Relaxed structures from a DFT study of O at the coherent interface of Rh(111) with Ru(0001)

They can include metastable forms and reference structures, such as a clean host or a free molecule. Learned potentials proposed many of the starting structures, and made any amorphous part.

A periodic cell (ORh84Ru48), relaxed in r2SCAN with the first 24 atoms held:
133
Lattice="8.0618 4.6545 0 -8.0618 4.6545 0 1.3436 -0.7757 23.9322" pbc="T T T"
Ru -1.354 2.332 19.419
Ru 1.334 2.332 19.419
Ru 4.021 2.332 19.419
Ru -5.385 4.658 19.419
Ru -2.697 4.659 19.419
Ru -0.01 4.659 19.419
Ru 2.677 4.659 19.419
Ru 5.365 4.659 19.419
Ru 8.052 4.659 19.419
Ru -1.354 6.986 19.419
Ru 1.334 6.986 19.419
Ru 4.021 6.986 19.419
Rh -0.01 1.556 21.583
Rh 2.678 1.556 21.583
Rh -6.728 3.884 21.583
Rh -4.041 3.883 21.583
Rh -1.354 3.883 21.583
Rh 1.334 3.883 21.583
Rh 4.021 3.883 21.583
Rh 6.708 3.884 21.583
Rh -2.697 6.21 21.583
Rh -0.01 6.21 21.583
Rh 2.677 6.21 21.583
Rh 5.365 6.21 21.583
Rh 1.335 0.779 2.055
Rh -5.384 3.108 2.055
Rh -2.703 3.11 2.053
Rh -0.01 3.108 2.058
Rh 2.678 3.101 2.053
Rh 5.365 3.107 2.058
Rh -4.042 5.433 2.055
Rh -1.353 5.434 2.059
Rh 1.333 5.434 2.059
Rh 4.021 5.434 2.059
Rh 6.708 5.434 2.058
Rh -0.004 7.765 2.052
Rh -0.012 0.009 4.241
Rh -1.364 2.339 4.232
Rh 1.329 2.333 4.241
Rh 4.026 2.332 4.241
Rh 2.677 4.647 4.233
Rh -5.384 4.659 4.247
Rh -2.694 4.663 4.242
Rh -0.01 4.66 4.248
Rh 5.365 4.659 4.248
Rh -1.343 6.993 4.232
Rh 1.336 6.983 4.241
Rh 4.019 6.983 4.241
Rh -2.706 1.562 6.436
Rh -0.041 1.575 6.401
Rh 2.678 1.557 6.428
Rh -6.727 3.885 6.429
Rh -4.042 3.885 6.429
Rh -1.361 3.891 6.436
Rh 1.333 3.875 6.436
Rh 4.022 3.875 6.436
Rh 6.716 3.891 6.436
Rh -2.666 6.23 6.401
Rh -0.001 6.216 6.436
Rh 2.678 6.176 6.4
Rh 1.124 0.899 8.56
Rh -2.697 3.107 8.644
Rh -0.041 3.142 8.64
Rh 2.678 3.107 8.643
Rh 5.399 3.143 8.639
Rh -1.305 5.445 8.639
Rh 1.32 5.388 8.639
Rh 4.036 5.388 8.639
Rh 6.661 5.444 8.639
Rh -3.829 5.555 8.56
Rh 2.677 7.518 8.559
Rh -0.009 7.762 8.643
O -5.384 4.658 9.225
Rh -1.355 2.332 10.883
Rh 1.33 2.344 10.895
Rh 4.023 2.343 10.895
Rh -2.686 4.656 10.894
Rh -0.01 4.659 10.886
Rh 2.676 4.659 10.884
Rh 5.364 4.659 10.886
Rh 8.039 4.656 10.895
Rh -1.354 6.986 10.883
Rh 1.325 6.976 10.895
Rh 4.029 6.977 10.895
Rh -5.384 4.661 11.14
Ru -2.693 1.562 13.056
Ru -0.009 1.561 13.057
Ru 2.679 1.607 13.101
Ru -3.999 3.864 13.101
Ru -1.354 3.885 13.056
Ru 1.338 3.887 13.056
Ru 4.019 3.887 13.056
Ru 6.711 3.885 13.056
Ru -2.696 6.215 13.057
Ru -0.01 6.217 13.056
Ru 2.679 6.213 13.058
Ru 1.295 8.518 13.101
Ru -0.016 0.009 15.181
Ru -1.352 2.332 15.175
Ru 1.329 2.337 15.183
Ru 4.026 2.337 15.182
Ru -5.384 4.661 15.184
Ru -2.691 4.663 15.181
Ru -0.009 4.66 15.171
Ru 2.678 4.661 15.175
Ru 5.365 4.66 15.171
Ru -1.354 6.987 15.175
Ru 1.334 6.98 15.181
Ru 4.022 6.98 15.181
Ru -2.695 1.557 17.31
Ru -0.01 1.56 17.314
Ru 2.679 1.56 17.312
Ru -6.728 3.886 17.311
Ru -4.039 3.885 17.311
Ru -1.351 3.886 17.31
Ru 1.334 3.889 17.31
Ru 4.023 3.888 17.31
Ru 6.708 3.887 17.31
Ru -2.695 6.215 17.314
Ru -0.01 6.212 17.31
Ru 2.678 6.212 17.314
Rh 1.332 0.782 23.805
Rh 4.02 0.781 23.804
Rh -5.384 3.109 23.803
Rh -2.698 3.109 23.803
Rh -0.01 3.109 23.805
Rh 2.676 3.108 23.805
Rh 5.364 3.108 23.805
Rh 8.051 3.109 23.805
Rh -1.354 5.437 23.805
Rh 1.334 5.435 23.805
Rh 4.021 5.435 23.805
Rh 6.707 5.435 23.805

A periodic cell (ORh84Ru48), relaxed in r2SCAN with the first 24 atoms held:
133
Lattice="8.0618 4.6545 0 -8.0618 4.6545 0 1.3436 -0.7757 23.9322" pbc="T T T"
Ru -1.354 2.332 19.419
Ru 1.334 2.332 19.419
Ru 4.021 2.332 19.419
Ru -5.385 4.658 19.419
Ru -2.697 4.659 19.419
Ru -0.01 4.659 19.419
Ru 2.677 4.659 19.419
Ru 5.365 4.659 19.419
Ru 8.052 4.659 19.419
Ru -1.354 6.986 19.419
Ru 1.334 6.986 19.419
Ru 4.021 6.986 19.419
Rh -0.01 1.556 21.583
Rh 2.678 1.556 21.583
Rh -6.728 3.884 21.583
Rh -4.041 3.883 21.583
Rh -1.354 3.883 21.583
Rh 1.334 3.883 21.583
Rh 4.021 3.883 21.583
Rh 6.708 3.884 21.583
Rh -2.697 6.21 21.583
Rh -0.01 6.21 21.583
Rh 2.677 6.21 21.583
Rh 5.365 6.21 21.583
Rh 1.333 0.779 2.048
Rh -2.699 3.107 2.047
Rh -0.012 3.108 2.049
Rh 2.677 3.104 2.047
Rh 5.365 3.107 2.049
Rh -4.04 5.434 2.048
Rh -1.353 5.434 2.049
Rh 1.333 5.432 2.049
Rh 4.02 5.432 2.049
Rh 6.706 5.434 2.049
Rh -0.008 7.761 2.047
Rh 2.677 7.76 2.048
Rh -0.013 0.007 4.232
Rh -1.362 2.336 4.225
Rh 1.33 2.333 4.231
Rh 4.024 2.333 4.231
Rh 2.677 4.649 4.226
Rh -5.385 4.659 4.226
Rh -2.695 4.661 4.232
Rh -0.011 4.659 4.237
Rh 5.364 4.659 4.236
Rh -1.346 6.991 4.225
Rh 1.334 6.982 4.231
Rh 4.02 6.982 4.231
Rh -2.697 1.556 6.425
Rh -0.024 1.565 6.4
Rh 2.677 1.564 6.4
Rh -4.035 3.881 6.4
Rh -1.353 3.884 6.425
Rh 1.333 3.886 6.425
Rh 4.021 3.886 6.425
Rh 6.707 3.884 6.425
Rh -2.683 6.22 6.4
Rh -0.011 6.211 6.426
Rh 2.677 6.196 6.399
Rh 1.327 8.535 6.4
Rh 1.289 0.806 8.534
Rh -3.995 5.46 8.535
Rh 2.677 7.708 8.535
Rh -2.7 3.107 8.621
Rh -0.014 3.113 8.614
Rh 2.677 3.104 8.619
Rh 5.369 3.113 8.614
Rh -1.345 5.434 8.614
Rh 1.331 5.426 8.615
Rh 4.024 5.426 8.614
Rh 6.701 5.434 8.614
Rh -0.006 7.762 8.62
Rh -5.385 4.659 10.448
Rh 1.325 2.341 10.841
Rh 4.027 2.341 10.841
Rh -2.686 4.66 10.839
Rh 8.038 4.659 10.839
Rh 1.327 6.975 10.842
Rh 4.025 6.975 10.841
Rh -1.353 2.33 10.858
Rh -0.011 4.659 10.874
Rh 2.677 4.659 10.858
Rh 5.363 4.659 10.874
Rh -1.356 6.985 10.859
O -5.384 4.662 12.321
Ru -2.689 1.561 13.039
Ru -0.015 1.562 13.043
Ru -1.349 3.88 13.039
Ru 1.34 3.892 13.037
Ru 4.018 3.892 13.037
Ru 6.707 3.881 13.038
Ru -2.691 6.218 13.043
Ru -0.016 6.215 13.039
Ru 2.679 6.206 13.042
Ru 2.679 1.731 13.143
Ru -3.891 3.802 13.142
Ru 1.186 8.455 13.143
Ru -1.349 2.33 15.182
Ru 1.316 2.347 15.19
Ru 4.04 2.347 15.19
Ru -5.384 4.66 15.205
Ru -2.675 4.668 15.188
Ru -0.009 4.659 15.166
Ru 2.678 4.663 15.18
Ru 5.365 4.66 15.166
Ru 8.03 4.669 15.189
Ru -1.358 6.985 15.182
Ru 1.332 6.963 15.189
Ru 4.024 6.964 15.189
Ru -2.694 1.555 17.312
Ru -0.011 1.561 17.325
Ru 2.679 1.565 17.307
Ru -4.035 3.884 17.308
Ru -1.348 3.887 17.313
Ru 1.332 3.891 17.313
Ru 4.024 3.89 17.312
Ru 6.705 3.887 17.312
Ru -2.694 6.215 17.325
Ru -0.012 6.209 17.312
Ru 2.679 6.21 17.324
Ru 1.33 8.539 17.308
Rh 1.332 0.782 23.801
Rh 4.02 0.781 23.802
Rh -2.698 3.109 23.8
Rh -0.011 3.108 23.799
Rh 2.676 3.107 23.799
Rh 5.364 3.107 23.799
Rh 8.051 3.108 23.799
Rh -1.354 5.436 23.8
Rh 1.333 5.435 23.8
Rh 4.02 5.434 23.8
Rh 6.707 5.435 23.8
Rh 2.676 7.763 23.802

A periodic cell (ORh83Ru48), relaxed in r2SCAN with the first 24 atoms held:
132
Lattice="8.0618 4.6545 0 -8.0618 4.6545 0 1.3436 -0.7757 23.9322" pbc="T T T"
Ru -1.354 2.332 19.419
Ru 1.334 2.332 19.419
Ru 4.021 2.332 19.419
Ru -5.385 4.658 19.419
Ru -2.697 4.659 19.419
Ru -0.01 4.659 19.419
Ru 2.677 4.659 19.419
Ru 5.365 4.659 19.419
Ru 8.052 4.659 19.419
Ru -1.354 6.986 19.419
Ru 1.334 6.986 19.419
Ru 4.021 6.986 19.419
Rh -0.01 1.556 21.583
Rh 2.678 1.556 21.583
Rh -6.728 3.884 21.583
Rh -4.041 3.883 21.583
Rh -1.354 3.883 21.583
Rh 1.334 3.883 21.583
Rh 4.021 3.883 21.583
Rh 6.708 3.884 21.583
Rh -2.697 6.21 21.583
Rh -0.01 6.21 21.583
Rh 2.677 6.21 21.583
Rh 5.365 6.21 21.583
Rh 1.335 0.778 2.075
Rh -2.697 3.105 2.074
Rh -0.01 3.106 2.074
Rh 2.677 3.106 2.076
Rh 5.365 3.107 2.077
Rh -4.04 5.433 2.076
Rh -1.353 5.434 2.075
Rh 1.333 5.433 2.076
Rh 4.02 5.432 2.074
Rh 6.708 5.433 2.074
Rh -0.011 7.761 2.076
Rh 2.678 7.76 2.076
Rh -0.01 0.005 4.266
Rh -1.354 2.332 4.269
Rh 1.333 2.33 4.266
Rh 4.021 2.331 4.268
Rh -5.38 4.656 4.277
Rh -2.696 4.658 4.266
Rh -0.011 4.658 4.266
Rh 2.673 4.656 4.277
Rh 5.364 4.66 4.266
Rh -1.354 6.99 4.277
Rh 1.334 6.985 4.267
Rh 4.022 6.985 4.266
Rh -2.695 1.558 6.46
Rh -0.013 1.558 6.46
Rh 2.675 1.559 6.462
Rh -4.038 3.882 6.463
Rh -1.353 3.881 6.461
Rh 1.331 3.882 6.463
Rh 4.024 3.885 6.462
Rh 6.708 3.887 6.464
Rh -2.699 6.208 6.461
Rh -0.009 6.208 6.462
Rh 2.679 6.213 6.462
Rh 1.331 8.539 6.461
Rh -5.383 3.11 8.65
Rh 5.37 3.106 8.65
Rh -4.042 5.43 8.649
Rh 1.337 5.431 8.649
Rh -0.013 7.76 8.649
Rh -1.353 0.797 8.673
Rh 1.319 0.787 8.653
Rh -2.68 3.097 8.675
Rh -0.026 3.097 8.674
Rh 2.677 3.11 8.65
Rh -1.353 5.416 8.652
Rh 4.037 5.442 8.653
Rh 1.345 2.337 10.855
Rh 4.02 2.333 10.893
Rh 5.362 4.646 10.855
Rh 8.054 4.647 10.855
Rh -5.389 4.662 10.876
Rh -2.708 4.668 10.855
Rh 0 4.668 10.854
Rh 2.681 4.661 10.877
Rh -1.354 6.982 10.876
Rh 1.334 6.987 10.892
Rh 4.009 6.991 10.855
O -1.352 2.335 11.904
Ru 0.039 1.532 13.036
Ru 2.667 1.551 13.047
Ru -6.726 3.901 13.046
Ru -4.052 3.894 13.032
Ru -1.352 3.942 13.035
Ru 1.347 3.894 13.032
Ru 4.022 3.901 13.047
Ru 6.71 3.871 13.032
Ru -2.683 6.207 13.046
Ru -0.02 6.207 13.046
Ru 2.691 6.206 13.046
Ru 5.319 6.186 13.036
Ru -0.011 0.007 15.158
Ru -4.038 2.332 15.157
Ru -1.352 2.332 15.197
Ru 1.332 2.332 15.156
Ru 4.022 2.332 15.159
Ru -5.384 4.659 15.173
Ru -2.696 4.657 15.157
Ru -0.01 4.657 15.157
Ru 2.678 4.659 15.173
Ru 5.367 4.661 15.157
Ru -1.353 6.985 15.172
Ru 1.334 6.987 15.159
Ru -2.699 1.558 17.307
Ru -0.006 1.558 17.307
Ru 2.679 1.56 17.302
Ru -6.727 3.886 17.301
Ru -4.04 3.887 17.314
Ru -1.352 3.89 17.307
Ru 1.335 3.886 17.313
Ru 4.022 3.886 17.302
Ru 6.709 3.885 17.312
Ru -2.696 6.213 17.301
Ru -0.009 6.213 17.301
Ru 2.679 6.215 17.301
Rh 1.334 0.781 23.813
Rh 4.021 0.781 23.816
Rh -2.698 3.108 23.817
Rh -0.011 3.109 23.815
Rh 2.677 3.108 23.816
Rh 5.364 3.108 23.816
Rh 8.051 3.108 23.816
Rh -1.354 5.436 23.815
Rh 1.333 5.435 23.816
Rh 4.02 5.435 23.815
Rh 6.708 5.435 23.814
Rh 2.676 7.762 23.816

A periodic cell (ORh84Ru48), relaxed in r2SCAN with the first 24 atoms held:
133
Lattice="8.0618 4.6545 0 -8.0618 4.6545 0 1.3436 -0.7757 23.9322" pbc="T T T"
Ru -1.354 2.332 19.419
Ru 1.334 2.332 19.419
Ru 4.021 2.332 19.419
Ru -5.385 4.658 19.419
Ru -2.697 4.659 19.419
Ru -0.01 4.659 19.419
Ru 2.677 4.659 19.419
Ru 5.365 4.659 19.419
Ru 8.052 4.659 19.419
Ru -1.354 6.986 19.419
Ru 1.334 6.986 19.419
Ru 4.021 6.986 19.419
Rh -0.01 1.556 21.583
Rh 2.678 1.556 21.583
Rh -6.728 3.884 21.583
Rh -4.041 3.883 21.583
Rh -1.354 3.883 21.583
Rh 1.334 3.883 21.583
Rh 4.021 3.883 21.583
Rh 6.708 3.884 21.583
Rh -2.697 6.21 21.583
Rh -0.01 6.21 21.583
Rh 2.677 6.21 21.583
Rh 5.365 6.21 21.583
Rh 1.33 0.777 2.049
Rh -0.019 3.112 2.046
Rh 2.677 3.112 2.049
Rh 5.373 3.112 2.046
Rh -4.037 5.432 2.049
Rh 2.678 7.752 2.046
Rh -2.696 3.107 2.062
Rh -1.353 5.434 2.062
Rh 1.334 5.436 2.063
Rh 4.021 5.435 2.062
Rh 6.707 5.434 2.062
Rh -0.011 7.761 2.062
Rh 1.309 2.347 4.202
Rh 4.046 2.347 4.203
Rh -5.384 4.631 4.202
Rh -0.009 0.006 4.257
Rh -1.357 2.332 4.25
Rh -2.698 4.66 4.258
Rh -0.012 4.663 4.251
Rh 2.677 4.659 4.257
Rh 5.367 4.663 4.251
Rh -1.349 6.987 4.251
Rh 1.332 6.983 4.251
Rh 4.023 6.983 4.251
Rh 2.677 1.556 6.196
Rh -0.019 1.559 6.444
Rh -4.039 3.876 6.443
Rh 1.327 3.892 6.445
Rh 4.027 3.891 6.445
Rh -2.688 6.214 6.445
Rh 1.331 8.53 6.445
Rh -2.697 1.558 6.455
Rh -1.352 3.883 6.453
Rh 6.706 3.884 6.452
Rh -0.01 6.212 6.455
Rh 2.677 6.213 6.451
O 2.678 1.556 8.112
Rh 1.118 0.656 8.748
Rh -5.384 3.109 8.652
Rh -2.664 3.07 8.657
Rh -0.008 3.106 8.652
Rh 5.364 3.106 8.652
Rh 2.679 3.356 8.749
Rh -3.824 5.311 8.749
Rh -1.304 5.424 8.658
Rh 6.66 5.425 8.659
Rh 1.32 5.481 8.658
Rh 4.037 5.481 8.659
Rh -0.042 7.725 8.657
Rh -4.039 2.339 10.9
Rh -1.348 2.324 10.9
Rh 1.329 2.333 10.913
Rh 4.023 2.333 10.914
Rh -2.675 4.645 10.942
Rh 8.029 4.645 10.941
Rh -5.384 4.654 10.915
Rh -0.001 4.656 10.9
Rh 2.676 4.684 10.94
Rh 5.355 4.656 10.9
Rh -1.36 6.978 10.899
Rh 1.33 6.994 10.9
Ru -2.696 1.56 13.062
Ru -0.011 1.559 13.068
Ru 2.679 1.56 13.063
Ru -6.728 3.884 13.068
Ru -4.038 3.884 13.068
Ru -1.337 3.878 13.077
Ru 1.334 3.889 13.068
Ru 4.023 3.889 13.068
Ru 6.695 3.878 13.078
Ru -2.693 6.214 13.068
Ru -0.008 6.214 13.062
Ru 2.679 6.23 13.076
Ru -4.039 2.333 15.179
Ru -1.354 2.331 15.179
Ru 1.335 2.332 15.178
Ru 4.02 2.332 15.178
Ru -5.384 4.661 15.177
Ru -2.695 4.659 15.178
Ru -0.008 4.661 15.179
Ru 2.678 4.663 15.178
Ru 5.363 4.661 15.179
Ru 8.05 4.659 15.178
Ru -1.352 6.985 15.179
Ru 1.333 6.988 15.179
Ru -2.697 1.559 17.312
Ru -0.008 1.558 17.311
Ru 2.678 1.559 17.313
Ru -6.728 3.887 17.311
Ru -4.039 3.886 17.311
Ru -1.352 3.886 17.311
Ru 1.336 3.886 17.311
Ru 4.021 3.886 17.311
Ru 6.709 3.886 17.311
Ru -2.697 6.213 17.311
Ru -0.009 6.214 17.312
Ru 2.679 6.215 17.311
Rh -1.354 0.782 23.808
Rh 1.332 0.783 23.805
Rh 4.02 0.781 23.803
Rh -2.698 3.107 23.805
Rh -0.015 3.111 23.801
Rh 2.675 3.109 23.805
Rh 5.366 3.109 23.805
Rh 8.056 3.111 23.801
Rh -1.353 5.437 23.805
Rh 1.333 5.436 23.807
Rh 4.02 5.431 23.802
Rh 2.677 7.761 23.805

A periodic cell (ORh84Ru48), relaxed in r2SCAN with the first 24 atoms held:
133
Lattice="8.0618 4.6545 0 -8.0618 4.6545 0 1.3436 -0.7757 23.9322" pbc="T T T"
Ru -1.354 2.332 19.419
Ru 1.334 2.332 19.419
Ru 4.021 2.332 19.419
Ru -5.385 4.658 19.419
Ru -2.697 4.659 19.419
Ru -0.01 4.659 19.419
Ru 2.677 4.659 19.419
Ru 5.365 4.659 19.419
Ru 8.052 4.659 19.419
Ru -1.354 6.986 19.419
Ru 1.334 6.986 19.419
Ru 4.021 6.986 19.419
Rh -0.01 1.556 21.583
Rh 2.678 1.556 21.583
Rh -6.728 3.884 21.583
Rh -4.041 3.883 21.583
Rh -1.354 3.883 21.583
Rh 1.334 3.883 21.583
Rh 4.021 3.883 21.583
Rh 6.708 3.884 21.583
Rh -2.697 6.21 21.583
Rh -0.01 6.21 21.583
Rh 2.677 6.21 21.583
Rh 5.365 6.21 21.583
Rh 1.334 0.779 2.055
Rh -2.702 3.109 2.053
Rh -0.012 3.107 2.057
Rh 2.679 3.107 2.057
Rh 5.37 3.11 2.052
Rh -4.039 5.435 2.056
Rh -1.353 5.434 2.059
Rh 1.334 5.428 2.053
Rh 4.021 5.434 2.059
Rh 6.707 5.435 2.056
Rh -0.009 7.759 2.057
Rh 2.677 7.759 2.056
Rh -1.363 2.337 4.232
Rh 1.334 2.337 4.235
Rh 4.031 2.337 4.232
Rh -5.38 4.657 4.235
Rh -2.696 4.66 4.248
Rh -0.01 4.66 4.248
Rh 2.679 4.66 4.248
Rh 5.365 4.66 4.248
Rh 8.049 4.657 4.235
Rh -1.353 6.986 4.248
Rh 1.334 6.975 4.232
Rh 4.021 6.987 4.248
Rh -0.035 1.573 6.389
Rh 2.703 1.572 6.389
Rh -4.04 3.884 6.443
Rh -1.356 3.889 6.438
Rh 1.334 3.886 6.442
Rh 4.023 3.888 6.438
Rh 6.708 3.884 6.443
Rh -2.693 6.213 6.439
Rh -0.011 6.208 6.439
Rh 2.679 6.207 6.438
Rh 5.36 6.212 6.438
Rh 1.334 8.51 6.387
Rh 1.334 0.778 8.379
Rh -2.693 3.104 8.641
Rh -0.016 3.116 8.629
Rh 2.686 3.116 8.629
Rh 5.363 3.104 8.641
Rh -4.028 5.434 8.63
Rh -1.352 5.434 8.646
Rh 1.334 5.436 8.64
Rh 4.022 5.434 8.646
Rh 6.697 5.434 8.629
Rh 2.683 7.749 8.629
Rh -0.013 7.751 8.629
O 1.334 0.785 10.287
Rh -1.35 2.33 10.883
Rh 4.016 2.331 10.882
Rh 1.333 2.587 10.931
Rh -5.167 4.535 10.931
Rh 7.835 4.535 10.93
Rh -2.647 4.647 10.891
Rh 5.314 4.647 10.89
Rh -0.024 4.712 10.892
Rh 2.691 4.711 10.892
Rh -1.391 6.952 10.893
Rh 1.334 6.993 10.883
Rh 4.058 6.952 10.892
Ru -2.689 1.552 13.064
Ru -0.011 1.562 13.067
Ru 2.682 1.562 13.067
Ru -6.727 3.884 13.068
Ru -4.014 3.873 13.089
Ru -1.342 3.886 13.064
Ru 1.336 3.917 13.089
Ru 4.013 3.886 13.065
Ru 6.685 3.873 13.088
Ru -2.702 6.208 13.064
Ru -0.012 6.224 13.064
Ru 2.682 6.224 13.064
Ru -1.347 2.33 15.17
Ru 1.335 2.335 15.176
Ru 4.015 2.33 15.17
Ru -5.382 4.66 15.175
Ru -2.69 4.661 15.182
Ru -0.013 4.666 15.182
Ru 2.681 4.667 15.183
Ru 5.359 4.661 15.182
Ru 8.05 4.66 15.175
Ru -1.355 6.982 15.183
Ru 1.334 6.995 15.169
Ru 4.024 6.982 15.183
Ru -2.694 1.56 17.311
Ru -0.008 1.559 17.309
Ru 2.678 1.559 17.309
Ru -6.727 3.887 17.309
Ru -4.039 3.886 17.309
Ru -1.352 3.885 17.312
Ru 1.335 3.887 17.309
Ru 4.022 3.885 17.312
Ru 6.709 3.886 17.309
Ru -2.697 6.215 17.311
Ru -0.007 6.215 17.312
Ru 2.677 6.214 17.312
Rh -1.355 0.782 23.804
Rh 1.333 0.782 23.806
Rh 4.021 0.782 23.805
Rh -2.699 3.109 23.804
Rh -0.012 3.11 23.804
Rh 2.677 3.108 23.804
Rh 5.365 3.11 23.804
Rh 8.052 3.109 23.805
Rh -1.353 5.437 23.804
Rh 1.334 5.435 23.804
Rh 4.021 5.435 23.803
Rh 2.677 7.762 23.805

A periodic cell (ORh84Ru48), relaxed in r2SCAN with the first 24 atoms held:
133
Lattice="8.0618 4.6545 0 -8.0618 4.6545 0 1.3436 -0.7757 23.9322" pbc="T T T"
Ru -1.354 2.332 19.419
Ru 1.334 2.332 19.419
Ru 4.021 2.332 19.419
Ru -5.385 4.658 19.419
Ru -2.697 4.659 19.419
Ru -0.01 4.659 19.419
Ru 2.677 4.659 19.419
Ru 5.365 4.659 19.419
Ru 8.052 4.659 19.419
Ru -1.354 6.986 19.419
Ru 1.334 6.986 19.419
Ru 4.021 6.986 19.419
Rh -0.01 1.556 21.583
Rh 2.678 1.556 21.583
Rh -6.728 3.884 21.583
Rh -4.041 3.883 21.583
Rh -1.354 3.883 21.583
Rh 1.334 3.883 21.583
Rh 4.021 3.883 21.583
Rh 6.708 3.884 21.583
Rh -2.697 6.21 21.583
Rh -0.01 6.21 21.583
Rh 2.677 6.21 21.583
Rh 5.365 6.21 21.583
Rh 1.333 0.78 2.055
Rh -2.699 3.108 2.058
Rh -0.01 3.107 2.055
Rh 2.678 3.108 2.058
Rh 5.365 3.106 2.058
Rh -4.041 5.436 2.058
Rh -1.355 5.434 2.058
Rh 1.334 5.434 2.058
Rh 4.021 5.435 2.058
Rh 6.708 5.434 2.055
Rh -0.01 7.76 2.058
Rh 2.676 7.761 2.058
Rh -0.01 0.007 4.242
Rh -4.041 2.333 4.246
Rh -1.353 2.333 4.241
Rh 1.333 2.332 4.241
Rh 4.021 2.334 4.247
Rh -5.39 4.663 4.239
Rh -2.699 4.661 4.247
Rh -0.011 4.654 4.24
Rh 2.678 4.661 4.247
Rh 5.37 4.663 4.239
Rh -1.353 6.986 4.247
Rh 1.333 6.987 4.247
Rh -2.702 1.561 6.426
Rh -0.01 1.559 6.431
Rh 2.681 1.561 6.426
Rh -4.05 3.891 6.426
Rh -1.357 3.888 6.427
Rh 1.337 3.888 6.427
Rh 4.029 3.891 6.427
Rh 6.708 3.882 6.427
Rh -2.698 6.213 6.438
Rh -0.011 6.204 6.428
Rh 2.676 6.213 6.438
Rh 1.333 8.536 6.427
Rh 1.335 0.781 8.609
Rh -2.725 3.123 8.586
Rh -0.011 3.109 8.608
Rh 2.705 3.123 8.587
Rh 5.373 3.111 8.628
Rh -4.047 5.439 8.627
Rh -1.354 5.426 8.627
Rh 1.336 5.426 8.627
Rh 4.029 5.44 8.627
Rh 6.708 5.434 8.608
Rh -0.009 7.73 8.588
Rh 2.669 7.765 8.627
Rh -1.577 2.464 10.754
Rh 1.555 2.463 10.755
Rh 8.051 4.402 10.758
Rh 4.072 2.346 10.871
Rh -5.388 4.663 10.872
Rh -2.735 4.7 10.873
Rh -0.011 4.658 10.872
Rh 2.713 4.701 10.872
Rh 5.367 4.663 10.873
Rh -1.37 6.937 10.872
Rh 1.349 6.936 10.871
Rh 3.968 7 10.871
O -0.011 1.557 11.37
Ru -4.048 3.893 13.049
Ru 4.032 3.892 13.049
Ru -2.695 6.215 13.041
Ru -0.009 6.205 13.049
Ru 2.678 6.215 13.041
Ru -2.698 1.573 13.053
Ru 2.681 1.573 13.053
Ru -1.363 3.883 13.052
Ru 1.347 3.884 13.052
Ru 6.718 3.879 13.053
Ru 1.328 8.533 13.052
Ru -0.008 1.559 13.294
Ru -4.042 2.337 15.163
Ru 4.022 2.337 15.163
Ru -1.386 2.354 15.215
Ru 1.368 2.354 15.215
Ru 8.053 4.621 15.213
Ru -5.379 4.659 15.17
Ru -2.699 4.66 15.164
Ru -0.01 4.666 15.17
Ru 2.681 4.66 15.164
Ru 5.36 4.659 15.171
Ru -1.351 6.985 15.163
Ru 1.333 6.985 15.162
Ru -0.009 1.56 17.315
Ru 2.685 1.557 17.312
Ru -6.721 3.88 17.311
Ru -4.039 3.887 17.306
Ru -1.353 3.894 17.311
Ru 1.336 3.894 17.312
Ru 4.022 3.886 17.306
Ru 6.703 3.881 17.311
Ru -2.696 6.214 17.305
Ru -0.009 6.214 17.307
Ru 2.678 6.214 17.305
Ru 5.359 6.212 17.312
Rh -1.355 0.782 23.805
Rh 1.333 0.782 23.806
Rh 4.02 0.782 23.805
Rh -5.385 3.109 23.805
Rh -2.698 3.109 23.806
Rh -0.011 3.109 23.806
Rh 2.677 3.11 23.805
Rh 5.364 3.109 23.806
Rh 8.051 3.109 23.804
Rh -1.354 5.436 23.805
Rh 1.333 5.436 23.806
Rh 4.02 5.436 23.805
